Relaxed surfaces of CdP2 (P43212)

Miller indices refer to the conventional cell with roughly a = 5.3 Å, c = 19.8 Å. A slab's termination, or an adsorbate's site, needn't be the most stable one. Unless it was free, the lattice is the bulk crystal's, which may come from another functional.

A (001) slab (8 Cd and 16 P atoms), relaxed in r2SCAN:
24
Lattice="5.3174 0 0 0 5.3174 0 0 0 32.2988" pbc="T T F"
P 1.416 4.157 7.343
Cd 3.145 0.694 7.603
P 2.523 2.866 8.696
P 5.294 5.183 8.709
P 4.2 3.719 9.89
Cd 0.674 1.868 10.234
Cd 3.5 4.676 12.148
P 1.658 1.165 12.482
P 0.151 0.132 13.654
P 2.563 2.793 13.683
P 1.055 3.825 14.856
Cd 4.534 2.016 15.187
Cd 2.016 4.534 17.112
P 3.825 1.055 17.442
P 0.132 0.151 18.644
P 2.793 2.563 18.615
P 1.165 1.658 19.817
Cd 4.676 3.5 20.151
Cd 1.868 0.674 22.065
P 3.719 4.2 22.409
P 2.866 2.523 23.603
P 5.183 5.294 23.59
Cd 0.694 3.145 24.696
P 4.157 1.416 24.956

A (112) slab (24 Cd and 48 P atoms), relaxed in r2SCAN:
72
Lattice="7.5199 0 0 0 21.2158 0 0 0 23.6483" pbc="T T F"
P 3.995 14.77 7.103
P 7.421 14.778 7.436
P 3.493 21.062 7.527
P 4.048 10.679 7.612
P 3.907 4.269 7.681
P 7.465 4.303 7.663
P 5.615 5.362 7.797
Cd 2.005 16.102 7.901
Cd 1.234 0.597 8.233
P 1.744 8.121 8.179
P 5.575 15.603 8.262
Cd 6.338 11.177 8.476
Cd 4.527 1.916 8.582
Cd 2.992 12.792 8.613
Cd 5.685 18.078 8.591
P 7.137 2.446 8.76
Cd 1.95 5.632 8.752
P 0.391 13.132 8.804
P 3.488 9.143 9.033
P 3.709 19.591 9.102
P 0.039 8.974 9.242
P 1.972 18.253 9.246
P 0.189 19.501 9.191
Cd 5.474 7.492 9.27
P 0.161 2.921 10.865
P 0.027 13.593 10.914
Cd 5.553 15.226 10.867
P 3.724 2.82 10.98
P 1.952 4.145 10.978
P 3.57 13.582 11.069
P 7.168 20.003 11.3
P 0.322 9.357 11.371
Cd 4.602 20.338 11.428
Cd 2.893 9.679 11.516
Cd 1.951 17.072 11.598
P 5.546 6.632 11.778
P 1.786 14.53 11.87
Cd 5.71 4.09 12.051
Cd 6.652 11.483 12.132
Cd 0.842 0.824 12.22
P 3.408 1.159 12.348
P 4.082 11.805 12.277
P 7.33 7.581 12.58
P 3.787 7.569 12.734
P 5.712 17.017 12.67
P 7.484 18.342 12.668
Cd 1.793 5.936 12.781
P 3.921 18.242 12.784
P 5.732 2.909 14.402
P 3.799 12.188 14.406
Cd 1.714 13.67 14.379
P 7.469 1.571 14.546
P 3.948 1.661 14.457
P 7.248 12.02 14.615
P 4.151 8.03 14.844
Cd 5.71 15.53 14.897
P 3.377 18.716 14.889
Cd 6.752 8.37 15.035
Cd 1.925 3.084 15.058
Cd 0.767 19.246 15.067
Cd 2.578 9.985 15.172
P 1.815 5.559 15.386
Cd 4.994 20.565 15.415
P 5.504 13.041 15.47
Cd 5.765 5.06 15.748
P 1.855 15.8 15.851
P 0.288 10.483 16.036
P 0.147 16.893 15.967
P 3.705 16.859 15.986
P 7.253 0.1 16.122
P 3.662 6.384 16.212
P 0.235 6.392 16.545

A (110) slab (24 Cd and 48 P atoms), relaxed in r2SCAN:
72
Lattice="7.5199 0 0 0 19.8384 0 0 0 26.3579" pbc="T T F"
P 1.907 8.552 7.543
P 5.613 11.287 7.543
P 3.683 7.344 7.682
P 0.231 7.428 7.714
P 7.289 12.41 7.714
P 3.837 12.495 7.682
Cd 5.689 8.814 8.269
Cd 1.83 11.025 8.269
P 7.234 3.289 9.118
P 0.286 16.549 9.118
Cd 0.758 5.568 9.478
P 3.358 6.17 9.486
P 4.162 13.668 9.486
Cd 6.762 14.27 9.478
Cd 5.041 4.325 9.583
Cd 2.479 15.513 9.583
P 5.699 8.595 10.902
P 1.821 11.243 10.902
Cd 1.91 0.999 11.095
Cd 5.61 18.839 11.095
P 7.452 2.543 11.164
P 3.904 7.42 11.248
P 3.616 12.418 11.248
P 0.068 17.295 11.164
P 3.92 2.535 11.306
P 3.6 17.303 11.306
P 7.474 7.336 11.371
P 0.045 12.502 11.371
P 5.691 1.374 11.784
P 1.829 18.465 11.784
Cd 1.928 8.908 11.976
Cd 5.592 10.93 11.976
P 3.368 3.682 13.134
Cd 0.789 4.001 13.096
Cd 6.731 15.837 13.096
P 4.152 16.156 13.134
P 7.128 6.237 13.224
P 0.392 13.602 13.224
Cd 4.549 5.918 13.262
Cd 2.971 13.92 13.262
Cd 5.688 1.011 14.382
Cd 1.832 18.827 14.382
P 1.931 8.545 14.574
P 5.589 11.293 14.574
P 3.714 2.583 14.987
P 3.805 17.255 14.987
P 0.144 2.499 15.11
P 0.16 7.384 15.052
P 7.36 12.454 15.052
P 7.376 17.339 15.11
P 3.692 7.376 15.194
P 3.828 12.463 15.194
Cd 5.67 8.92 15.263
Cd 1.85 10.919 15.263
P 1.939 1.324 15.456
P 5.581 18.514 15.456
Cd 1.281 5.594 16.775
Cd 6.239 14.244 16.775
P 7.118 3.749 16.872
Cd 4.518 4.351 16.88
Cd 3.002 15.487 16.88
P 0.402 16.089 16.872
P 3.474 6.63 17.24
P 4.046 13.208 17.24
Cd 1.929 1.105 18.089
Cd 5.59 18.733 18.089
P 3.991 2.491 18.644
P 3.529 17.348 18.644
P 7.443 2.576 18.676
P 0.077 17.263 18.676
P 5.667 1.367 18.815
P 1.853 18.471 18.815

A (101) slab (16 Cd and 32 P atoms), relaxed in r2SCAN:
48
Lattice="5.3174 0 0 0 20.5387 0 0 0 24.4554" pbc="T T F"
P 2.36 11.644 7.296
Cd 1.199 13.886 7.884
P 4.695 0.042 8.035
P 1.085 10.156 8.002
P 5.158 5.777 8.317
P 2.788 15.927 8.281
Cd 1.591 7.663 8.419
Cd 0.971 1.94 8.669
P 4.322 14.523 9.111
P 3.03 0.382 9.319
P 0.939 4.354 9.547
Cd 0.885 19.152 9.624
P 3.67 6.743 9.702
Cd 3.512 12.146 9.654
P 0.201 10.502 9.963
P 1.715 16.711 10.028
P 2.588 5.204 10.794
P 0.086 15.366 10.787
P 3.678 1.082 11.306
Cd 4.503 3.516 11.301
Cd 4.468 8.551 11.346
P 1.656 11.431 11.302
Cd 3.434 16.593 11.95
P 5.242 20.229 11.933
P 2.583 9.863 12.522
Cd 0.775 13.498 12.506
Cd 1.809 1.002 13.109
P 1.019 8.472 13.149
Cd 1.844 6.037 13.155
P 4.314 18.661 13.154
P 5.246 4.349 13.662
P 2.745 14.726 13.669
P 4.374 13.381 14.428
P 2.86 19.59 14.492
P 1.011 2.81 14.753
Cd 3.544 10.94 14.831
Cd 0.854 17.946 14.802
P 3.597 5.2 14.908
P 0.372 9.172 15.137
P 1.663 15.569 15.345
Cd 3.629 7.613 15.786
Cd 4.25 1.89 16.036
P 2.499 3.776 16.139
P 0.129 14.165 16.174
P 2.036 9.512 16.421
P 3.744 19.936 16.454
Cd 3.858 16.206 16.571
P 5.019 18.448 17.16
